Relaxed structures: In(101) on V-ended V2AlC(0001) (211 MAX structure)

The metal film is strained to fit the substrate, and the learned potential PET-MAD placed it. DFT then relaxed the substrate's upper half and the film's two nearest planes, with the rest of the film rigid.

The strained film alone (28 In atoms), relaxed in r2SCAN+rVV10:
28
Lattice="8.6399 0 0 -4.32 7.4824 0 0 0 32.6773" pbc="T T F"
In 4.923 4.479 18.847
In 1.337 0.283 18.916
In 4.431 1.299 18.88
In -1.17 2.44 18.851
In 1.889 3.492 18.869
In -0.612 5.625 18.899
In 2.568 6.715 18.885
In 4.18 0.654 21.799
In 7.262 1.739 21.784
In 1.714 2.79 21.795
In 4.792 3.855 21.797
In -0.764 4.928 21.808
In 2.323 5.995 21.802
In -3.24 7.061 21.81
In 2.471 1.043 24.468
In 5.556 2.112 24.468
In 0.002 3.181 24.468
In 3.088 4.25 24.468
In -2.467 5.319 24.468
In 0.619 6.388 24.468
In 3.705 7.457 24.468
In 6.113 0.504 27.167
In 0.559 1.573 27.167
In 3.645 2.642 27.167
In -1.909 3.711 27.167
In 1.176 4.779 27.167
In 4.262 5.848 27.167
In -1.292 6.917 27.167

The substrate's slab alone (18 Al, 18 C and 36 V atoms), relaxed in r2SCAN+rVV10:
72
Lattice="8.6399 0 0 -4.32 7.4824 0 0 0 32.6773" pbc="T T F"
Al 0.001 1.662 5.5
Al 2.881 1.662 5.5
Al 5.761 1.662 5.5
Al -1.439 4.156 5.5
Al 1.441 4.156 5.5
Al 4.321 4.156 5.5
Al -2.879 6.65 5.5
Al 0.001 6.65 5.5
Al 2.881 6.65 5.5
V 1.44 0.831 7.651
V 4.32 0.831 7.651
V 7.199 0.831 7.651
V 0 3.326 7.651
V 2.88 3.326 7.651
V 5.76 3.326 7.651
V -1.44 5.82 7.651
V 1.44 5.82 7.651
V 4.32 5.82 7.651
C 0 0 8.779
C 2.88 0 8.779
C 5.76 0 8.779
C -1.44 2.494 8.779
C 1.44 2.494 8.779
C 4.32 2.494 8.779
C -2.88 4.988 8.779
C 0 4.988 8.779
C 2.88 4.988 8.779
V 0 1.663 9.905
V 2.88 1.663 9.905
V 5.76 1.663 9.905
V -1.44 4.157 9.905
V 1.44 4.157 9.905
V 4.32 4.157 9.905
V -2.88 6.651 9.905
V 0 6.651 9.905
V 2.88 6.651 9.905
Al 1.44 0.831 12.056
Al 4.32 0.831 12.056
Al 7.2 0.831 12.056
Al 0 3.325 12.056
Al 2.88 3.325 12.056
Al 5.76 3.325 12.056
Al -1.44 5.82 12.056
Al 1.44 5.82 12.056
Al 4.32 5.82 12.056
V -0.002 1.661 14.214
V 2.878 1.661 14.214
V 5.758 1.661 14.214
V -1.442 4.155 14.214
V 1.438 4.155 14.214
V 4.318 4.155 14.214
V -2.882 6.649 14.214
V -0.002 6.649 14.214
V 2.878 6.649 14.214
C 1.438 2.492 15.363
C 4.318 2.492 15.363
C 7.198 2.492 15.363
C -0.002 4.986 15.363
C 2.878 4.986 15.363
C 5.758 4.986 15.363
C -1.442 7.48 15.363
C 1.438 7.48 15.363
C 4.318 7.48 15.363
V 1.438 0.829 16.409
V 4.318 0.829 16.409
V 7.198 0.829 16.409
V -0.002 3.323 16.409
V 2.878 3.323 16.409
V 5.758 3.323 16.409
V -1.442 5.817 16.409
V 1.438 5.817 16.409
V 4.318 5.817 16.409

The strained film alone (28 In atoms), relaxed in r2SCAN+rVV10:
28
Lattice="8.6399 0 0 -4.32 7.4824 0 0 0 32.6773" pbc="T T F"
In 1.115 0.31 18.702
In 4.201 1.379 18.702
In -1.354 2.448 18.702
In 1.732 3.517 18.702
In 4.818 4.585 18.702
In -0.737 5.654 18.702
In 2.349 6.723 18.702
In 7.793 0.722 21.411
In 2.239 1.791 21.411
In 5.325 2.86 21.411
In -0.229 3.929 21.411
In 2.856 4.998 21.411
In -2.698 6.067 21.411
In 0.388 7.136 21.411
In 2.862 0.183 24.063
In 5.948 1.252 24.063
In 0.394 2.321 24.063
In 3.479 3.39 24.063
In -2.075 4.459 24.063
In 1.011 5.528 24.063
In 4.097 6.597 24.063
In 0.951 0.713 26.763
In 4.037 1.782 26.763
In -1.518 2.851 26.763
In 1.568 3.919 26.763
In 4.654 4.988 26.763
In -0.9 6.057 26.763
In 2.185 7.126 26.763
